Relaxed structures: Fm-3m Pb(111) on P63cm YInO3(11-20)

12 cells of Pb(111) on 1 of YInO3(11-20), with [01-1] along [1-100]; the film is strained by +3.2% and +0.9% in the plane and −2.3% along its normal. The learned potential PET-MAD placed the film on the substrate, for up to three pairs of terminations. DFT then relaxed up to 6 Å on each side of the interface, with the rest of the substrate held and the rest of the film rigid, and the same atoms of each slab alone.

The interface (In36O108Pb60Y36), relaxed in r2SCAN+rVV10:
240
Lattice="10.8692 0 0 0 12.2627 0 0 0 44.8" pbc="T T F"
O 0.003 7.452 6.704
O 3.496 11.364 6.848
O 7.379 11.364 6.85
O 3.74 7.335 6.885
O 7.136 7.335 6.885
In 3.625 9.353 6.963
In 7.252 9.353 6.965
In 0.004 9.472 6.96
O 0.003 11.475 6.996
O 1.821 2.717 7.882
O 9.054 2.717 7.883
O 5.437 3.824 7.915
Y 5.437 6.116 7.932
Y 1.85 0.365 7.963
Y 9.022 0.365 7.963
Y 1.78 6.651 7.967
Y 9.096 6.65 7.967
O 1.811 9.063 8.009
O 9.068 9.062 8.011
O 5.437 9.694 8.016
Y 5.437 12.053 8.015
O 0.003 5.353 8.68
O 3.848 1.115 8.832
O 7.023 1.116 8.831
In 0.002 3.209 8.778
In 3.622 3.263 8.785
In 7.251 3.264 8.785
O 3.39 5.392 8.963
O 7.483 5.391 8.963
O 0.002 1.055 9.099
O 5.436 7.247 9.821
O 2.003 11.483 9.908
O 8.869 11.484 9.907
O 1.633 7.303 10.091
O 9.24 7.302 10.092
In 5.436 9.348 10.071
In 1.818 9.414 10.061
In 9.053 9.413 10.061
O 5.437 11.43 10.199
Y 3.629 0.442 11.024
Y 7.241 0.442 11.023
O 3.622 2.941 10.974
O 7.247 2.941 10.974
O 0 3.621 10.964
Y 0.001 6.011 11.019
Y 3.612 6.46 11.021
Y 7.259 6.46 11.021
O 3.62 9.001 11.042
O 7.253 9 11.042
O 0.001 9.809 11.039
Y 0.001 12.229 11.027
O 5.435 5.332 11.879
O 1.661 1.151 11.975
O 9.208 1.151 11.975
In 1.812 3.252 12.062
In 5.435 3.252 12.062
In 9.057 3.252 12.062
O 5.435 1.151 12.236
O 1.97 5.332 12.154
O 8.899 5.332 12.154
O 0 7.282 12.934
O 3.464 11.463 13.016
O 7.405 11.463 13.016
In 0 9.383 13.108
In 3.623 9.383 13.108
In 7.246 9.383 13.108
O 3.774 7.282 13.195
O 7.096 7.282 13.195
O 0 11.463 13.292
Y 1.812 0.374 14.154
Y 9.058 0.374 14.154
O 1.812 2.905 14.154
O 9.058 2.905 14.154
O 5.435 3.648 14.154
Y 5.435 6.07 14.154
Y 1.812 6.505 14.154
Y 9.058 6.505 14.154
O 1.812 9.037 14.154
O 9.058 9.037 14.154
O 5.435 9.779 14.154
Y 5.435 12.201 14.154
O 0 5.332 15.016
O 3.774 1.151 15.113
O 7.096 1.151 15.113
In 0 3.252 15.2
In 3.623 3.252 15.2
In 7.246 3.252 15.2
O 3.464 5.332 15.292
O 7.405 5.332 15.292
O 0 1.151 15.374
O 5.435 7.282 16.072
In 1.812 9.383 16.246
In 5.435 9.383 16.246
In 9.057 9.383 16.246
O 1.97 11.463 16.154
O 8.899 11.463 16.154
O 1.661 7.282 16.333
O 9.208 7.282 16.333
O 5.435 11.463 16.429
Y 3.623 0.374 17.292
Y 7.246 0.374 17.292
O 3.623 2.905 17.292
O 7.246 2.905 17.292
O 0 3.648 17.292
Y 0 6.07 17.292
Y 3.623 6.505 17.292
Y 7.246 6.505 17.292
O 3.623 9.037 17.292
O 7.246 9.037 17.292
O 0 9.779 17.292
Y 0 12.201 17.292
O 5.435 5.332 18.154
O 1.661 1.151 18.251
O 9.208 1.151 18.251
In 1.812 3.252 18.338
In 5.435 3.252 18.337
In 9.057 3.252 18.338
O 1.97 5.332 18.429
O 8.899 5.332 18.429
O 5.435 1.151 18.512
O 0 7.282 19.209
O 3.464 11.463 19.292
O 7.405 11.463 19.292
O 3.764 7.284 19.448
O 7.104 7.284 19.448
In 0 9.383 19.384
In 3.623 9.383 19.383
In 7.246 9.383 19.383
O 0 11.464 19.544
Y 1.82 0.351 20.397
Y 9.049 0.351 20.397
O 1.816 2.892 20.433
O 9.052 2.892 20.433
O 5.434 3.664 20.436
Y 5.434 6.082 20.39
Y 1.807 6.548 20.398
Y 9.062 6.548 20.398
Y 5.434 12.158 20.402
O 1.813 9.056 20.454
O 9.056 9.056 20.453
O 5.434 9.76 20.453
O 0 5.302 21.267
O 3.788 1.163 21.358
O 7.08 1.163 21.358
In -0.001 3.208 21.479
In 3.619 3.277 21.493
In 7.249 3.277 21.493
O 3.455 5.365 21.542
O 7.413 5.365 21.542
O 0 1.096 21.62
O 5.434 7.296 22.272
O 2.025 11.445 22.396
O 8.843 11.445 22.396
O 1.604 7.29 22.565
O 9.264 7.29 22.565
In 1.813 9.376 22.62
In 5.434 9.372 22.626
In 9.055 9.376 22.62
O 5.434 11.452 22.674
Y 3.641 0.47 23.444
Y 7.226 0.469 23.444
Y -0.001 5.936 23.419
Y 3.602 6.503 23.451
Y 7.265 6.504 23.451
Y -0.001 12.193 23.467
O 3.621 2.907 23.566
O 7.245 2.907 23.566
O 10.868 3.542 23.557
O 3.622 8.921 23.689
O 7.245 8.921 23.689
O -0.001 9.86 23.666
O 5.433 5.472 24.397
O 1.698 0.972 24.542
O 9.169 0.972 24.542
O 1.943 5.406 24.554
O 8.923 5.406 24.554
O 5.434 1.029 24.707
In 1.808 3.2 24.785
In 9.058 3.2 24.785
In 5.433 3.304 24.785
Pb 3.607 9.254 26.14
Pb 7.261 9.254 26.14
Pb 10.868 9.363 26.125
Pb 5.432 0.013 26.815
Pb 1.782 0.054 26.794
Pb 9.082 0.055 26.794
Pb 1.832 6.28 26.786
Pb 5.432 6.307 26.781
Pb 9.032 6.279 26.787
Pb 10.866 3.117 27.33
Pb 3.618 3.155 27.332
Pb 7.245 3.153 27.332
Pb 1.794 8.305 29.689
Pb 5.426 8.305 29.673
Pb 9.056 8.304 29.689
Pb 5.428 1.959 29.818
Pb 3.611 5.295 29.797
Pb 7.241 5.295 29.796
Pb 10.861 5.277 29.812
Pb 3.603 11.267 29.769
Pb 7.251 11.267 29.77
Pb 10.861 11.278 29.762
Pb 1.805 1.983 29.853
Pb 9.051 1.983 29.854
Pb 3.616 0.997 32.527
Pb 7.239 0.997 32.527
Pb 10.862 0.997 32.527
Pb 1.804 4.063 32.527
Pb 5.427 4.063 32.527
Pb 9.05 4.063 32.527
Pb 3.616 7.129 32.527
Pb 7.239 7.129 32.527
Pb 10.862 7.129 32.527
Pb 1.804 10.194 32.527
Pb 5.427 10.194 32.527
Pb 9.05 10.194 32.527
Pb 1.796 -0.001 35.396
Pb 5.419 -0.001 35.396
Pb 9.042 -0.001 35.396
Pb 3.607 3.065 35.396
Pb 7.231 3.065 35.396
Pb 10.854 3.065 35.396
Pb 1.796 6.13 35.396
Pb 5.419 6.13 35.396
Pb 9.042 6.13 35.396
Pb 3.607 9.196 35.396
Pb 7.231 9.196 35.396
Pb 10.854 9.196 35.396
Pb 1.8 2.061 38.081
Pb 5.423 2.061 38.081
Pb 9.046 2.061 38.081
Pb 3.612 5.127 38.081
Pb 7.235 5.127 38.081
Pb 10.858 5.127 38.081
Pb 1.8 8.193 38.081
Pb 5.423 8.193 38.081
Pb 9.046 8.193 38.081
Pb 3.612 11.258 38.081
Pb 7.235 11.258 38.081
Pb 10.858 11.258 38.081

The strained slab of Fm-3m Pb(111) alone (Pb60), relaxed in r2SCAN+rVV10:
60
Lattice="10.8692 0 0 0 12.2627 0 0 0 25.6" pbc="T T F"
Pb 3.602 3.06 7.336
Pb 7.225 3.06 7.336
Pb 10.848 3.06 7.336
Pb 1.79 6.12 7.336
Pb 5.413 6.12 7.337
Pb 9.037 6.12 7.337
Pb 3.602 9.192 7.336
Pb 7.225 9.192 7.336
Pb 10.848 9.191 7.336
Pb 1.791 12.253 7.337
Pb 5.413 12.252 7.337
Pb 9.037 12.253 7.337
Pb 1.792 2.083 9.972
Pb 5.415 2.083 9.972
Pb 9.038 2.083 9.972
Pb 3.603 5.151 9.973
Pb 7.227 5.151 9.973
Pb 10.85 5.151 9.974
Pb 1.792 8.214 9.972
Pb 5.415 8.214 9.972
Pb 9.038 8.214 9.971
Pb 3.603 11.282 9.974
Pb 7.226 11.282 9.974
Pb 10.85 11.282 9.973
Pb 3.613 1.116 12.788
Pb 7.236 1.116 12.788
Pb 10.859 1.116 12.788
Pb 1.802 4.182 12.788
Pb 5.425 4.182 12.788
Pb 9.048 4.182 12.788
Pb 3.613 7.248 12.788
Pb 7.236 7.248 12.788
Pb 10.859 7.248 12.788
Pb 1.802 10.313 12.788
Pb 5.425 10.313 12.788
Pb 9.048 10.313 12.788
Pb 1.794 0.118 15.657
Pb 5.417 0.118 15.657
Pb 9.04 0.118 15.657
Pb 3.605 3.184 15.657
Pb 7.228 3.184 15.657
Pb 10.851 3.184 15.657
Pb 1.794 6.25 15.657
Pb 5.417 6.25 15.657
Pb 9.04 6.25 15.657
Pb 3.605 9.315 15.657
Pb 7.228 9.315 15.657
Pb 10.851 9.315 15.657
Pb 1.798 2.18 18.343
Pb 5.421 2.18 18.343
Pb 9.044 2.18 18.343
Pb 3.61 5.246 18.343
Pb 7.233 5.246 18.343
Pb 10.856 5.246 18.343
Pb 1.798 8.312 18.343
Pb 5.421 8.312 18.343
Pb 9.044 8.312 18.343
Pb 3.61 11.377 18.343
Pb 7.233 11.377 18.343
Pb 10.856 11.377 18.343
